Relaxed structures: Pbcn Mo2C(010) on Fd-3m HfW2(111)

2 cells of Mo2C(010) on 2 of HfW2(111), with [001] along [10-1]; the film is strained by +2.6% and −2.0% in the plane and −0.1% along its normal. The learned potential PET-MAD placed the film on the substrate, for up to three pairs of terminations. DFT then relaxed up to 6 Å on each side of the interface, with the rest of the substrate held and the rest of the film rigid, and the same atoms of each slab alone.

The interface (16 C, 12 Hf, 32 Mo and 24 W atoms), relaxed in r2SCAN+rVV10:
84
Lattice="5.3444 0 0 0 9.2568 0 0 0 38.4" pbc="T T F"
W 1.317 0.75 7.493
W 4.035 0.751 7.495
W 2.672 3.108 7.495
W 1.363 5.379 7.495
W 3.989 5.378 7.493
W 0 7.736 7.495
Hf 0.002 3.085 8.974
Hf 2.674 7.713 8.974
W 2.674 1.541 9.601
W 0.002 6.17 9.601
Hf 2.673 4.627 10.104
Hf 0.001 9.256 10.104
W 1.336 2.314 11.772
W 4.01 2.314 11.772
W 0 4.626 11.77
W 1.338 6.943 11.772
W 4.008 6.942 11.772
W 2.672 9.254 11.77
Hf 0 0 13.413
Hf 2.672 4.628 13.413
W 2.663 7.706 13.945
W 0.008 3.089 13.961
Hf 2.681 1.557 14.507
Hf 5.337 6.157 14.491
W 0.021 1.554 16.144
W 1.281 8.49 16.077
W 3.949 8.497 16.099
W 1.421 3.872 16.155
W 4.061 3.874 16.196
W 2.655 6.153 16.189
Hf 5.301 6.173 17.637
Hf 2.775 1.583 17.772
W 5.045 9.169 18.305
Hf 0.449 3.076 18.699
W 2.985 4.878 18.7
Hf 2.248 7.855 18.74
C 2.227 1.807 20.097
C 2.521 6.262 20.248
Mo 4.426 7.345 20.339
Mo 3.838 2.933 20.417
Mo 0.632 5.311 20.443
Mo 0.642 0.624 20.454
Mo 3.279 0.529 21.695
C 5.051 4.029 21.846
Mo 1.577 7.488 21.814
Mo 1.44 2.87 21.867
Mo 3.323 5.232 21.885
C 5.08 8.648 21.858
Mo 0.679 0.588 23.332
Mo 4.133 2.851 23.335
C 2.397 4.039 23.343
Mo 0.621 5.209 23.347
Mo 4.187 7.507 23.33
C 2.432 8.691 23.302
Mo 3.309 0.559 24.839
Mo 1.513 7.524 24.846
C 5.079 1.717 24.86
Mo 1.483 2.905 24.864
Mo 3.331 5.168 24.872
C 5.081 6.365 24.875
Mo 0.657 0.547 26.339
C 2.409 1.728 26.346
Mo 4.16 2.908 26.337
Mo 0.657 5.176 26.339
C 2.409 6.356 26.346
Mo 4.16 7.536 26.337
Mo 3.33 0.587 27.877
Mo 1.484 2.868 27.876
C 5.079 4.041 27.856
Mo 3.33 5.216 27.877
Mo 1.484 7.496 27.876
C 5.079 8.67 27.856
Mo 0.66 0.59 29.346
Mo 4.154 2.863 29.345
Mo 0.66 5.218 29.346
Mo 4.154 7.491 29.345
C 2.406 4.04 29.397
C 2.406 8.669 29.397
Mo 3.335 0.771 30.705
Mo 1.478 2.682 30.707
Mo 3.335 5.399 30.705
Mo 1.478 7.31 30.707
C 5.08 1.726 30.944
C 5.08 6.354 30.944

The strained slab of Pbcn Mo2C(010) alone (16 C and 32 Mo atoms), relaxed in r2SCAN+rVV10:
48
Lattice="5.3444 0 0 0 9.2568 0 0 0 24" pbc="T T F"
C 2.402 1.718 6.651
C 2.402 6.347 6.65
Mo 0.617 0.824 6.809
Mo 4.188 2.611 6.809
Mo 0.617 5.453 6.809
Mo 4.188 7.239 6.809
C 5.074 4.032 8.121
C 5.074 8.66 8.121
Mo 3.361 0.624 8.295
Mo 1.444 2.812 8.296
Mo 3.361 5.252 8.295
Mo 1.444 7.44 8.295
Mo 0.658 0.595 9.693
Mo 4.146 2.841 9.693
C 2.402 4.032 9.723
Mo 0.658 5.224 9.693
Mo 4.147 7.469 9.693
C 2.402 8.661 9.723
Mo 3.315 0.54 11.254
C 5.074 1.718 11.252
Mo 1.489 2.896 11.254
Mo 3.315 5.169 11.254
C 5.074 6.346 11.252
Mo 1.489 7.524 11.254
Mo 0.651 0.538 12.734
C 2.402 1.718 12.741
Mo 4.154 2.898 12.732
Mo 0.651 5.167 12.734
C 2.402 6.347 12.741
Mo 4.154 7.527 12.732
Mo 3.324 0.578 14.272
Mo 1.477 2.859 14.271
C 5.073 4.032 14.251
Mo 3.324 5.207 14.272
Mo 1.477 7.487 14.271
C 5.073 8.661 14.251
Mo 0.654 0.581 15.742
Mo 4.148 2.854 15.74
Mo 0.654 5.209 15.742
Mo 4.148 7.482 15.74
C 2.4 4.031 15.792
C 2.4 8.659 15.792
Mo 3.329 0.762 17.1
Mo 1.472 2.673 17.102
Mo 3.329 5.39 17.1
Mo 1.472 7.301 17.102
C 5.074 1.717 17.339
C 5.074 6.345 17.339

The interface (16 C, 12 Hf, 32 Mo and 24 W atoms), relaxed in r2SCAN+rVV10:
84
Lattice="5.3444 0 0 0 9.2568 0 0 0 38.4" pbc="T T F"
Hf 2.679 1.549 7.31
Hf 0.006 6.177 7.31
W 0.011 0.003 7.723
W 2.683 4.631 7.723
Hf 0.012 3.09 8.23
Hf 2.684 7.718 8.23
W 1.34 0.771 9.841
W 4.013 0.772 9.845
W 2.677 3.085 9.844
W 1.341 5.401 9.845
W 4.012 5.4 9.841
W 0.005 7.713 9.844
Hf 0.003 3.086 11.481
Hf 2.676 7.715 11.481
W 2.674 1.542 12.019
W 0.002 6.17 12.019
Hf 0 0 12.573
Hf 2.672 4.628 12.573
W 1.345 2.32 14.201
W 4.012 2.317 14.195
W 0 4.639 14.205
W 1.335 6.941 14.227
W 4.008 6.939 14.213
W 2.679 9.255 14.211
Hf 0.022 9.254 15.818
Hf 2.666 4.641 15.877
W 0.03 3.116 16.36
W 2.651 7.679 16.41
Hf 2.693 1.544 16.913
Hf 0.015 6.149 16.982
W 0.038 1.463 18.42
W 4.103 8.436 18.414
W 4.01 3.839 18.474
W 1.346 3.843 18.691
W 1.321 8.495 18.658
W 2.656 6.162 18.776
C 1.378 0.746 20.272
Mo 5.125 6.415 20.256
C 1.523 5.26 20.387
Mo 3.043 8.72 20.692
Mo 5.033 2.039 20.797
Mo 3.205 4.061 20.836
Mo 0.467 8.721 21.812
Mo 0.582 4.187 21.938
Mo 2.379 6.533 21.904
C 4.084 0.688 22.001
Mo 2.271 1.843 21.95
C 4.189 5.425 21.951
C 1.43 7.672 23.426
C 1.459 3.037 23.498
Mo 5.046 6.47 23.517
Mo 5.065 1.787 23.598
Mo 3.207 4.264 23.581
Mo 3.181 8.864 23.574
Mo 0.542 8.847 24.948
Mo 2.368 1.849 24.973
C 4.132 3.032 24.98
Mo 0.538 4.233 24.959
Mo 2.356 6.482 24.957
C 4.124 7.65 24.987
C 1.453 0.72 26.517
Mo 5.047 1.905 26.535
Mo 3.204 4.166 26.53
C 1.453 5.348 26.517
Mo 5.047 6.533 26.535
Mo 3.204 8.795 26.53
C 4.125 0.718 27.983
Mo 2.347 1.909 27.988
Mo 0.56 4.16 27.986
C 4.125 5.346 27.983
Mo 2.347 6.538 27.988
Mo 0.56 8.788 27.986
Mo 5.055 1.789 29.563
C 1.458 3.035 29.587
Mo 3.206 4.279 29.565
Mo 5.055 6.417 29.563
C 1.458 7.663 29.587
Mo 3.206 8.907 29.565
Mo 2.552 1.813 30.779
Mo 0.368 4.257 30.78
Mo 2.552 6.441 30.779
Mo 0.368 8.885 30.78
C 4.131 3.036 31.096
C 4.131 7.664 31.096

The strained slab of Pbcn Mo2C(010) alone (16 C and 32 Mo atoms), relaxed in r2SCAN+rVV10:
48
Lattice="5.3444 0 0 0 9.2568 0 0 0 24" pbc="T T F"
C 1.468 0.72 6.679
C 1.468 5.349 6.679
Mo 5.223 1.956 6.968
Mo 3.056 4.112 6.969
Mo 5.224 6.584 6.968
Mo 3.055 8.74 6.969
C 4.14 0.72 8.146
C 4.14 5.348 8.146
Mo 2.387 1.966 8.167
Mo 0.547 4.101 8.165
Mo 2.387 6.594 8.167
Mo 0.547 8.73 8.165
C 1.467 3.034 9.736
C 1.467 7.663 9.735
Mo 5.016 1.805 9.78
Mo 3.263 4.263 9.78
Mo 5.016 6.434 9.78
Mo 3.263 8.892 9.78
Mo 2.375 1.854 11.222
C 4.14 3.034 11.226
Mo 0.56 4.215 11.221
Mo 2.375 6.482 11.222
C 4.14 7.662 11.226
Mo 0.561 8.844 11.221
C 1.467 0.72 12.763
Mo 5.061 1.905 12.78
Mo 3.218 4.167 12.776
C 1.467 5.348 12.763
Mo 5.061 6.533 12.78
Mo 3.218 8.795 12.776
C 4.139 0.718 14.229
Mo 2.361 1.909 14.234
Mo 0.574 4.16 14.232
C 4.139 5.346 14.229
Mo 2.361 6.538 14.234
Mo 0.574 8.789 14.232
Mo 5.069 1.789 15.809
C 1.472 3.035 15.833
Mo 3.22 4.279 15.811
Mo 5.069 6.417 15.809
C 1.472 7.663 15.833
Mo 3.22 8.907 15.811
Mo 2.566 1.813 17.025
Mo 0.382 4.257 17.026
Mo 2.566 6.441 17.025
Mo 0.382 8.885 17.026
C 4.145 3.036 17.342
C 4.145 7.664 17.342

The interface (16 C, 12 Hf, 32 Mo and 24 W atoms), relaxed in r2SCAN+rVV10:
84
Lattice="5.3444 0 0 0 9.2568 0 0 0 38.4" pbc="T T F"
Hf 2.679 1.549 7.32
Hf 0.006 6.177 7.32
W 0.011 0.003 7.733
W 2.683 4.631 7.733
Hf 0.012 3.09 8.24
Hf 2.684 7.718 8.24
W 1.34 0.771 9.851
W 4.013 0.772 9.855
W 2.677 3.085 9.854
W 1.341 5.401 9.855
W 4.012 5.4 9.851
W 0.005 7.713 9.854
Hf 0.003 3.086 11.491
Hf 2.676 7.715 11.491
W 2.674 1.542 12.029
W 0.002 6.17 12.029
Hf 0 0 12.583
Hf 2.672 4.628 12.583
W 2.679 0.012 14.218
W 1.346 2.317 14.234
W 4.016 2.313 14.215
W 5.341 4.634 14.217
W 1.33 6.956 14.219
W 4.01 6.952 14.206
Hf 2.655 4.64 15.805
Hf 0.013 0.013 15.892
W 0.054 3.057 16.403
W 2.644 7.758 16.378
Hf 5.329 6.169 16.928
Hf 2.666 1.524 16.984
W 3.923 3.79 18.321
W 2.636 6.064 18.389
W 4.025 8.463 18.483
W 0.029 1.549 18.703
W 1.322 3.883 18.847
W 1.335 8.486 18.766
C 1.125 5.555 20.217
Mo 2.832 1.924 20.26
C 1.118 0.731 20.384
Mo 4.556 4.617 20.583
Mo 2.862 6.685 20.754
Mo 4.595 9.105 20.824
Mo 0.224 2.155 21.765
C 3.709 3.162 21.849
Mo 1.941 4.304 21.905
Mo 0.247 6.649 21.957
Mo 1.98 9.017 22.041
C 3.787 7.827 22.192
Mo 2.827 2.005 23.39
C 1.085 3.165 23.449
Mo 4.657 4.324 23.477
C 1.103 7.816 23.521
Mo 2.829 6.651 23.581
Mo 4.714 8.974 23.616
C 3.744 0.93 25.029
Mo 0.176 2.059 25.012
Mo 1.984 4.32 24.997
C 3.769 5.462 25.038
Mo 0.175 6.646 25.019
Mo 2.013 8.968 25.038
C 1.084 0.869 26.513
Mo 2.836 2.049 26.505
Mo 4.677 4.317 26.507
C 1.084 5.497 26.513
Mo 2.836 6.677 26.505
Mo 4.677 8.945 26.507
Mo 0.159 2.009 28.044
C 3.755 3.182 28.023
Mo 2.006 4.357 28.044
Mo 0.159 6.637 28.044
C 3.755 7.811 28.023
Mo 2.006 8.985 28.044
Mo 2.83 2.004 29.512
Mo 4.68 4.359 29.514
Mo 2.83 6.632 29.512
Mo 4.68 8.988 29.514
C 1.082 3.181 29.564
C 1.082 7.81 29.564
Mo 0.154 1.823 30.874
Mo 2.011 4.54 30.873
Mo 0.154 6.451 30.874
Mo 2.011 9.169 30.873
C 3.756 0.867 31.111
C 3.756 5.495 31.111
